Relaxed surfaces of Sr3GeO (Pnma)

Miller indices refer to the conventional cell with roughly a = 7.1 Å, b = 10.1 Å, c = 7.1 Å. A slab's termination, or an adsorbate's site, needn't be the most stable one. Unless it was free, the lattice is the bulk crystal's, which may come from another functional.

A (150) slab (24 Ge, 24 O and 72 Sr atoms), relaxed in r2SCAN+rVV10 with the first 44 atoms held:
120
Lattice="7.1092 0 0 0 36.9431 0 0 0 27.0914" pbc="T T F"
Ge 0.032 2.602 11.648
Sr 3.964 2.785 11.596
Sr 0.409 21.157 11.624
Ge 3.586 21.341 11.572
Sr 5.141 12.235 11.846
Sr 1.968 30.342 11.949
O 3.555 10.261 12.094
O 0 28.733 12.094
Sr 5.141 27.123 12.238
Sr 1.968 8.288 12.341
Ge 7.077 17.92 12.54
Sr 3.146 17.737 12.592
Ge 3.523 36.125 12.616
Sr 6.7 36.308 12.564
Sr 5.523 8.814 12.814
Sr 1.586 26.922 12.917
O 0 6.841 13.062
O 3.555 25.312 13.062
Sr 5.523 23.703 13.206
Sr 1.586 4.867 13.309
Ge 3.586 14.5 13.508
Sr 3.964 32.888 13.532
Sr 0.409 14.317 13.56
Ge 0.032 32.704 13.584
Sr 5.141 5.394 13.782
Sr 1.968 23.502 13.885
O 3.555 3.42 14.03
O 0 21.892 14.03
Sr 5.141 20.282 14.174
Sr 1.968 1.447 14.277
Sr 3.146 10.896 14.528
Ge 7.077 11.08 14.476
Sr 6.7 29.467 14.5
Ge 3.523 29.284 14.552
Sr 5.523 1.974 14.75
Sr 1.586 20.081 14.853
O 0 0 14.998
O 3.555 18.472 14.998
Sr 5.523 16.862 15.142
Sr 1.586 34.97 15.245
Ge 3.586 7.659 15.444
Sr 0.409 7.476 15.496
Ge 0.032 25.863 15.52
Sr 3.964 26.047 15.468
Sr 0.26 34.352 7.722
Sr 1.163 7.26 8.008
Sr 4.654 25.899 7.991
Ge 3.45 34.845 8.18
Sr 5.047 4.096 8.393
Sr 1.604 22.561 8.439
O 7.062 5.353 8.478
O 3.539 23.928 8.451
Sr 3.389 31.365 8.623
Sr 6.895 12.48 8.658
Sr 1.581 3.718 9.149
Sr 5.236 22.369 9.087
Sr 5.287 0.339 9.215
Ge 3.645 12.969 9.167
Ge 0.145 31.546 9.17
O 3.614 2.198 9.285
O 0.059 20.656 9.286
Sr 1.812 18.867 9.353
Sr 3.919 9.712 9.571
Sr 0.407 28.221 9.552
Sr 1.923 0.223 9.865
Ge 0.028 9.498 9.934
Ge 3.553 28.167 9.855
Sr 5.331 18.955 9.98
O 7.075 35.596 10.054
O 3.515 17.287 10.247
Sr 1.915 15.267 10.327
Ge 6.905 24.726 10.495
Sr 5.269 33.886 10.484
Ge 3.345 6.042 10.559
Sr 6.548 6.271 10.666
Sr 5.319 15.473 10.689
Sr 3.01 24.745 10.67
Sr 1.723 33.783 10.904
O 0.019 13.697 10.995
O 3.61 32.114 11.194
Sr 5.473 30.478 11.407
Sr 1.654 11.794 11.477
Sr 5.208 35.41 15.615
Sr 1.918 16.726 15.685
O 0.056 15.091 15.897
O 3.574 33.507 16.096
Sr 5.277 13.421 16.187
Sr 2.993 3.991 16.426
Sr 6.565 22.459 16.421
Sr 1.765 31.732 16.402
Ge 6.9 4.219 16.532
Sr 1.714 13.318 16.608
Ge 3.351 22.479 16.597
O 7.069 29.917 16.844
Sr 5.469 31.937 16.764
O 3.52 11.609 17.037
Sr 1.776 28.249 17.111
Ge 3.583 0.763 17.158
Sr 5.478 10.038 17.227
Ge 7.108 19.037 17.237
Sr 0.364 0.55 17.52
Sr 3.961 18.983 17.54
Sr 5.367 28.337 17.738
O 0.06 8.063 17.806
O 3.614 26.549 17.805
Sr 5.135 6.543 17.943
Sr 1.733 9.922 17.877
Ge 3.7 15.658 17.921
Ge 0.09 34.235 17.925
Sr 1.682 24.835 18.004
Sr 3.341 34.724 18.433
Sr 6.944 15.839 18.469
O 3.507 4.908 18.613
O 7.093 23.276 18.64
Sr 1.492 6.165 18.698
Sr 5.159 24.643 18.652
Ge 7.005 12.36 18.912
Sr 4.717 3.001 19.083
Sr 1.099 21.305 19.1
Sr 3.815 12.852 19.37

A (212) slab (20 Ge, 20 O and 60 Sr atoms), relaxed in r2SCAN+rVV10 with the first 37 atoms held:
100
Lattice="10.0541 0 0 -5.0269 20.7383 0 0 0 27.855" pbc="T T F"
O 0 9.76 11.691
O 5.027 9.76 11.691
Sr 4.758 19.839 11.765
Sr 7.539 10.115 11.879
Sr 5.353 7.259 12.056
Ge -2.634 17.671 12.227
Ge 2.438 17.66 12.184
Sr 2.515 5.105 12.577
Sr -0.253 7.399 12.617
Sr 4.758 15.54 12.839
O 0 4.88 12.91
O 5.027 4.88 12.91
Sr 0.269 14.958 12.982
Sr 0.253 2.361 13.204
Sr 7.539 4.655 13.244
Ge -2.393 12.828 13.594
Ge 2.589 12.838 13.637
Sr 4.701 2.501 13.765
Sr -2.512 20.383 13.942
O 0 0 14.13
O 5.027 0 14.13
Sr 0.269 10.659 14.056
Sr 4.758 10.079 14.204
Sr 7.539 0.356 14.318
Sr 0.326 18.237 14.494
Ge 2.438 7.9 14.622
Ge 7.42 7.911 14.666
Sr -2.512 16.084 15.016
Sr 4.775 18.377 15.056
Sr 4.758 5.78 15.278
O 0 15.858 15.349
O 5.027 15.858 15.349
Sr 0.269 5.198 15.42
Sr 5.28 13.339 15.643
Sr 2.512 15.633 15.682
Ge 7.661 3.068 16.032
Ge 2.589 3.079 16.076
Sr 7.749 3.956 7.794
Sr 4.924 6.127 7.874
Sr 5.16 13.334 8.018
O 5.086 3.763 8.126
Sr 5.135 1.286 8.339
O -0.049 3.516 8.303
Sr 2.315 3.796 8.256
Sr -0.169 1.283 9.029
Sr 2.487 19.322 8.965
Sr -0.262 8.955 9.119
Ge 2.729 11.621 9.091
Sr 5.186 9.516 9.181
Ge -2.586 11.659 9.177
O 0.033 19.637 9.339
O 4.994 19.508 9.385
Sr -2.494 19.722 9.493
Sr 5.183 17.044 9.628
Ge 7.411 6.695 9.749
Ge 2.568 6.643 9.838
Sr 2.439 14.672 10.096
Sr -0.128 17.16 10.198
Sr -0.224 4.746 10.36
O 5.001 14.688 10.371
Sr 5.263 3.996 10.571
O 0.027 14.76 10.624
Sr 0.125 12.193 10.66
Sr -2.469 14.47 10.692
Ge 2.609 1.817 11.012
Ge 7.615 1.862 11.192
Sr 4.847 12.286 11.393
Sr 2.49 9.461 11.496
Sr 0.294 20.436 11.624
Sr -0.129 13.447 16.061
Sr 0.247 0.918 16.433
Sr -2.5 10.812 16.401
O 0.038 10.996 16.497
O 5.049 10.94 16.596
Sr 4.806 0.127 16.685
Sr 2.562 11.092 16.686
Sr 0.102 8.522 16.894
Ge -2.705 18.886 17.068
Ge 2.452 18.94 17.092
O 5.012 6.056 17.63
Sr 7.53 6.275 17.574
Sr 5.001 8.566 17.656
O 0.032 6.024 17.909
Ge -2.501 13.891 17.906
Sr 5.241 15.94 17.92
Sr -0.248 16.572 17.905
Sr 5.12 3.613 17.988
Sr 2.57 6.175 18.094
Ge 2.558 13.867 18.117
Sr -0.085 3.607 18.623
O 4.998 1.359 18.743
Sr 7.346 0.943 18.805
O 0.008 1.054 18.869
Sr 5.21 11.818 19.039
Sr 4.96 19.423 19.031
Sr 2.679 1.082 19.12
Ge 7.71 9.204 19.1
Sr -0.069 11.602 19.083
Ge 2.299 9.178 19.204
Sr -0.112 7.499 20.286

A (140) slab (20 Ge, 20 O and 60 Sr atoms), relaxed in r2SCAN+rVV10 with the first 40 atoms held:
100
Lattice="7.1092 0 0 0 30.1646 0 0 0 26.8167" pbc="T T F"
Sr 5.523 22.061 11.256
Sr 1.968 6.622 11.383
O 0 5.025 11.63
Sr 6.7 12.615 11.613
O 0 20.107 11.63
Sr 0.409 27.6 11.647
Ge 3.586 27.779 11.584
Ge 3.523 12.435 11.676
Sr 5.141 3.428 11.878
Sr 1.586 18.154 12.004
Sr 5.141 18.71 12.442
Sr 1.586 3.271 12.568
O 3.555 1.674 12.816
Sr 3.964 9.264 12.798
O 3.555 16.756 12.816
Sr 3.146 24.248 12.833
Ge 7.077 24.428 12.769
Ge 0.032 9.084 12.862
Sr 5.523 0.077 13.063
Sr 1.968 14.802 13.189
Sr 5.523 15.358 13.627
Sr 1.968 30.084 13.754
Ge 3.523 5.733 14.047
Sr 6.7 5.912 13.984
O 0 13.405 14.001
Sr 0.409 20.897 14.018
Ge 3.586 21.077 13.955
O 0 28.487 14.001
Sr 5.141 26.89 14.249
Sr 1.586 11.451 14.375
Sr 5.141 12.007 14.813
Sr 1.586 26.733 14.939
Ge 7.077 17.726 15.14
Ge 0.032 2.381 15.233
Sr 3.964 2.561 15.169
O 3.555 10.054 15.187
Sr 3.146 17.546 15.204
O 3.555 25.136 15.187
Sr 5.523 23.539 15.434
Sr 1.968 8.1 15.56
Sr 4.633 1.904 7.696
Sr 2.396 16.858 7.747
Sr 3.341 7.044 8.051
Sr 3.779 22.082 8.051
Sr 5.63 13.742 8.327
O 3.606 14.983 8.335
O 3.539 30.138 8.3
Sr 1.599 28.767 8.419
Ge 0.179 7.583 8.476
Ge 7.018 22.618 8.504
Sr 1.982 13.388 9.108
Sr 6.747 19.401 9.144
Sr 5.248 28.655 9.084
Sr 0.363 4.286 9.15
O 7.055 11.896 9.342
O 0.045 26.998 9.339
Sr 5.397 10.056 9.376
Ge 3.511 4.238 9.456
Ge 3.528 19.211 9.529
Sr 1.653 25.025 9.494
Sr 5.38 25.199 9.908
Sr 1.65 9.94 10.062
Ge 6.902 0.942 10.284
O 3.628 8.38 10.347
O 3.539 23.476 10.316
Ge 0.212 15.8 10.37
Sr 3.01 0.944 10.469
Sr 4.115 16.036 10.463
Sr 5.511 6.788 10.831
Sr 1.888 21.623 10.904
Sr 5.443 8.538 15.913
Sr 1.957 23.373 15.986
Sr 6.565 29.217 16.348
Sr 0.561 14.125 16.354
Ge 3.766 14.361 16.447
O 7.093 6.685 16.5
O 0.074 21.781 16.469
Ge 3.347 29.219 16.533
Sr 5.204 20.221 16.754
Sr 1.826 4.962 16.909
Sr 5.208 5.136 17.322
Ge 7.083 10.95 17.288
Sr 1.842 20.105 17.441
Ge 7.066 25.923 17.36
O 3.599 3.163 17.478
O 3.5 18.265 17.475
Sr 1.694 1.505 17.733
Sr 3.192 10.76 17.673
Sr 5.536 16.773 17.709
Sr 3.917 25.875 17.666
Ge 3.463 7.543 18.313
Ge 3.734 22.577 18.341
Sr 5.154 1.394 18.398
O 7.093 0.023 18.517
O 0.052 15.177 18.482
Sr 2.075 16.419 18.49
Sr 0.224 8.079 18.766
Sr 6.895 23.116 18.765
Sr 5.951 13.303 19.069
Sr 1.078 28.257 19.121

A (301) slab (20 Ge, 20 O and 60 Sr atoms), relaxed in r2SCAN+rVV10 with the first 40 atoms held:
100
Lattice="10.0599 0 0 0 22.4814 0 0 0 27.7235" pbc="T T F"
Sr 0.299 15.858 11.835
Sr 4.731 15.858 11.835
Ge 2.515 21.343 11.933
Ge 2.515 10.042 11.953
Ge 7.545 10.191 12.196
Ge 7.545 21.371 12.216
Sr 5.329 4.375 12.314
Sr 9.761 4.375 12.314
Sr 7.545 7.116 13.02
Sr 0.299 0.883 13.08
Sr 4.731 0.883 13.08
Sr 2.515 18.389 13.118
O 0 6.744 13.199
O 5.03 6.744 13.199
O 0 17.985 13.199
O 5.03 17.985 13.199
Sr 5.329 12.606 13.318
Sr 9.761 12.606 13.318
Sr 7.545 17.581 13.279
Sr 2.515 6.373 13.377
Sr 0.299 9.114 14.083
Sr 4.731 9.114 14.083
Ge 2.515 3.298 14.201
Ge 2.515 14.599 14.181
Ge 7.545 3.446 14.445
Ge 7.545 14.627 14.465
Sr 5.329 20.112 14.563
Sr 9.761 20.112 14.563
Sr 7.545 0.372 15.268
Sr 0.299 16.62 15.328
Sr 4.731 16.62 15.328
O 0 0 15.447
O 5.03 0 15.447
O 0 11.241 15.447
O 5.03 11.241 15.447
Sr 2.515 11.645 15.367
Sr 7.545 10.836 15.527
Sr 5.329 5.861 15.566
Sr 9.761 5.861 15.566
Sr 2.515 22.11 15.625
Ge 7.545 1.201 8.052
Sr 5.096 17.573 8.196
Sr 9.994 17.573 8.196
Sr 7.545 20.432 8.267
Sr 5.378 3.724 8.765
Sr 9.711 3.724 8.765
O 5.069 19.978 8.768
O 10.021 19.978 8.768
Sr 2.515 20.026 8.954
Sr 5.06 0.057 9.53
Sr 10.03 0.057 9.53
Ge 2.515 17.063 9.935
Ge 2.515 5.322 10.059
Ge 7.545 17.068 10.057
Sr 5.202 11.122 10.238
Sr 9.888 11.122 10.238
Ge 7.545 5.459 10.272
Sr 0.243 7.39 10.688
Sr 4.787 7.39 10.688
Sr 7.545 13.956 10.681
O 0.006 2.175 10.905
O 5.024 2.175 10.905
Sr 2.515 2.475 11.008
Sr 2.515 13.385 11.019
O 5.071 13.365 11.02
O 10.019 13.365 11.02
Sr 7.545 1.986 11.138
Sr 5.338 19.384 11.125
Sr 9.752 19.384 11.125
Sr 0.225 2.411 16.236
Sr 4.805 2.411 16.236
Ge 2.515 7.818 16.194
Ge 7.545 7.942 16.429
Ge 2.515 19.06 16.563
Ge 7.545 19.12 16.773
Sr 5.117 13.348 16.935
Sr 9.973 13.348 16.935
Sr 7.545 15.957 17.412
Sr 2.515 4.928 17.62
O 0.019 15.777 17.595
O 5.011 15.777 17.595
Sr 0.396 9.605 17.659
Sr 4.634 9.605 17.659
O 0.038 4.303 17.752
O 4.992 4.303 17.752
Sr 7.545 4.485 17.751
Sr 5.204 21.727 17.874
Sr 9.886 21.727 17.874
Sr 2.515 15.353 18.07
Ge 2.515 12.158 18.385
Ge 2.515 1.214 18.513
Sr 0.105 18.209 18.527
Sr 4.925 18.209 18.527
Ge 7.545 1.306 18.646
Sr 0.085 2.796 19.66
Sr 4.945 2.796 19.66
O 0 20.238 19.743
O 5.03 20.238 19.743
Sr 2.515 20.769 19.968
Sr 7.545 20.592 20.092

A (212) slab (20 Ge, 20 O and 60 Sr atoms), relaxed in r2SCAN+rVV10 with the first 39 atoms held:
100
Lattice="10.0541 0 0 -5.0269 20.7383 0 0 0 27.5492" pbc="T T F"
Sr 4.775 18.377 11.557
Sr 4.758 5.78 11.779
Sr 0.269 5.198 11.921
O 0 15.858 11.85
O 5.027 15.858 11.85
Sr 5.28 13.339 12.144
Sr 2.512 15.633 12.184
Ge 7.661 3.068 12.534
Ge 2.589 3.079 12.577
Sr -0.326 13.48 12.705
Sr -2.512 10.623 12.881
Sr 0.269 0.899 12.996
Sr 4.758 0.319 13.144
O 0 10.978 13.07
O 5.027 10.978 13.07
Sr 2.512 11.334 13.258
Sr 0.326 8.477 13.434
Ge -2.589 18.878 13.562
Ge 2.393 18.889 13.606
Sr 7.542 6.324 13.956
Sr 4.775 8.617 13.995
Sr -0.269 16.758 14.218
O 0 6.099 14.289
O 5.027 6.099 14.289
Sr 5.296 16.177 14.36
Sr 5.28 3.58 14.582
Sr 2.512 5.873 14.622
Ge 2.634 14.046 14.972
Ge -2.437 14.057 15.016
Sr -0.326 3.72 15.144
Sr 7.542 0.863 15.32
Sr 5.296 11.878 15.434
O 0 1.219 15.508
O 5.027 1.219 15.508
Sr -0.269 11.298 15.582
Sr 2.512 1.574 15.696
Sr -4.701 19.456 15.873
Ge 2.393 9.129 16.044
Ge 7.465 9.119 16.001
Sr 2.354 9.919 8.049
Ge 7.414 1.636 8.147
Sr 5.114 12.299 8.133
Sr 0.284 19.858 8.135
Sr 4.637 19.721 8.166
O 5.03 9.933 8.311
O 0.044 9.626 8.446
Sr -2.306 10.032 8.395
Sr 5.08 7.394 8.652
Ge -2.594 17.889 9.042
Sr 2.532 4.859 9.101
Sr -0.025 7.368 9.191
Sr 0.295 15.125 9.275
Sr 4.795 15.76 9.274
Ge 2.461 17.743 9.305
Sr 7.506 4.705 9.447
O 0.08 4.879 9.533
O 4.961 5.034 9.497
Sr -0.072 2.391 9.705
Ge -2.451 12.778 10.095
Ge 2.72 12.83 10.109
Sr 5.041 2.482 10.195
Sr 0.229 10.85 10.51
O 10.042 0.033 10.618
Sr -2.56 20.531 10.586
O -0.073 20.728 10.653
Sr 4.787 10.106 10.754
Sr 7.507 0.114 10.876
Ge 7.447 7.898 11.043
Ge 2.494 7.923 11.098
Sr 0.102 18.235 11.174
Sr -2.529 15.982 11.512
Sr -0.12 19.587 16.224
Sr 2.544 17.237 16.444
Sr -0.242 6.992 16.615
O 0.017 17.094 16.707
O 5.063 17.06 16.742
Sr 5.267 6.21 16.838
Sr -2.483 17.02 16.771
Sr -0.018 14.599 17.223
Ge 2.479 4.336 17.344
Ge 7.66 4.216 17.456
Sr 5.06 14.68 17.643
Sr 2.508 12.028 17.657
O 5.043 12.183 17.825
O -0.006 12.037 17.885
Sr -0.193 1.348 18.087
Sr 5.197 1.937 18.113
Sr 5.216 9.708 18.144
Ge -2.514 20.119 18.137
Ge 2.516 19.891 18.164
Sr -2.467 12.487 18.467
Sr -0.106 9.708 18.824
Sr 2.709 7.197 18.897
O 5.079 7.464 18.876
O -0.049 7.2 19.049
Sr 5.266 18.146 19.213
Sr 0.116 4.83 19.291
Sr -0.217 18.034 19.275
Sr 7.337 7.014 19.396
Ge -2.432 15.515 19.387

A (312) slab (24 Ge, 24 O and 72 Sr atoms), relaxed in r2SCAN+rVV10 with the first 44 atoms held:
120
Lattice="14.2228 0 0 -3.5453 18.4754 0 0 0 26.9253" pbc="T T F"
Ge 0.064 16.405 11.436
Sr 8.664 7.477 11.485
Sr 12.237 7.057 11.621
Sr 1.604 7.447 11.57
O 0.004 5.475 11.789
O 7.115 5.475 11.789
Sr 12.627 3.504 12.008
Sr 1.994 3.894 11.957
Sr 5.567 3.474 12.092
Ge 10.622 13.021 12.142
Sr -0.394 12.982 12.28
Sr 7.098 12.615 12.38
Ge 3.649 12.941 12.369
Sr 9.103 4.042 12.473
O 3.558 2.054 12.756
O 10.669 2.054 12.756
Sr 12.235 0.065 13.039
Ge -0.079 9.642 13.144
Sr 10.695 9.968 13.132
Sr 3.964 9.601 13.233
Sr 1.548 0.634 13.42
Ge 7.171 9.562 13.371
Sr 8.712 0.604 13.505
Sr 5.122 0.214 13.556
O 3.566 17.108 13.724
O 10.677 17.108 13.724
Sr 1.966 15.136 13.943
Sr 5.556 15.526 13.891
Sr 9.129 15.106 14.027
Ge 3.506 6.178 14.077
Sr 6.714 6.139 14.215
Sr -0.018 5.772 14.315
Ge 10.756 6.098 14.304
Sr -1.558 15.675 14.408
O 0.008 13.686 14.691
O 7.12 13.686 14.691
Sr 1.574 11.698 14.974
Ge 7.028 2.799 15.079
Sr 3.579 3.125 15.067
Sr 11.071 2.758 15.168
Ge 0.056 2.719 15.306
Sr -1.949 12.236 15.44
Sr 5.11 12.266 15.355
Sr 8.684 11.846 15.491
Sr 5.256 2.374 7.776
Sr 1.752 2.373 7.924
O 3.51 0.699 8.072
O 10.632 0.336 8.195
Sr -1.747 17.28 8.211
Sr 5.278 17.546 8.233
Sr 3.23 7.587 8.299
Sr 1.728 17.296 8.307
Sr 10.667 7.73 8.436
Ge 7.161 8.15 8.792
Sr 8.98 17.766 8.76
Ge 0.047 8.241 8.862
Sr -1.805 13.805 9.017
O 10.79 15.733 8.997
O 3.491 15.779 9.06
Sr -0.294 5.23 9.227
Ge 3.605 4.546 9.323
Sr 7.557 5.02 9.263
Sr 5.28 14.069 9.72
Sr 8.881 14.177 9.667
Sr 1.729 14.142 9.767
Sr 10.274 1.803 9.927
Ge 10.685 4.984 9.885
Sr 8.883 10.64 9.929
Sr 5.454 10.407 10.008
O -0.023 12.428 9.98
O 7.096 12.389 9.961
Ge 6.98 1.307 10.162
Sr -1.627 10.417 10.213
Ge 0.202 1.265 10.424
Sr 1.743 10.637 10.355
Sr 3.547 0.99 10.536
O 3.559 8.845 10.673
O 10.621 8.97 10.733
Sr 5.17 6.943 11.131
Ge 7.091 16.341 11.139
Sr -3.132 16.38 11.336
Sr 3.622 16.819 11.253
O 3.539 10.281 15.604
O 10.642 10.328 15.669
Sr 8.974 8.413 15.932
Sr 12.497 8.598 15.942
Ge 7.039 17.842 15.885
Sr 1.85 8.398 15.961
Sr 10.179 17.605 16.144
Sr 3.667 17.33 16.193
Sr 5.363 8.69 16.254
Ge 0.074 17.673 16.306
O 7.082 6.815 16.747
O 0.003 6.773 16.754
Ge 10.574 14.405 16.889
Sr 8.928 5.064 17.037
Ge 3.511 14.33 17.016
Sr 0.331 14.161 17.185
Sr 7.145 14.61 17.217
Sr 12.301 5.234 17.377
O 10.693 3.2 17.505
O 3.573 3.356 17.462
Sr 1.802 5.152 17.489
Sr 5.21 5.287 17.464
Ge -0.014 10.863 17.573
Sr 8.934 1.412 17.705
Sr 1.847 1.495 17.683
Sr 5.346 1.572 17.709
Ge 6.986 10.928 17.79
Sr 12.472 1.544 18.179
Sr 3.34 10.993 18.207
O 0.088 0.024 18.332
O 7.054 0.031 18.338
Sr 10.691 10.856 18.278
Ge 10.622 7.573 18.548
Ge 3.461 7.634 18.648
Sr -2.411 16.502 18.881
Sr -0.003 8.122 19.029
Sr 7.343 8.081 19.081
Sr 2.72 16.575 19.272
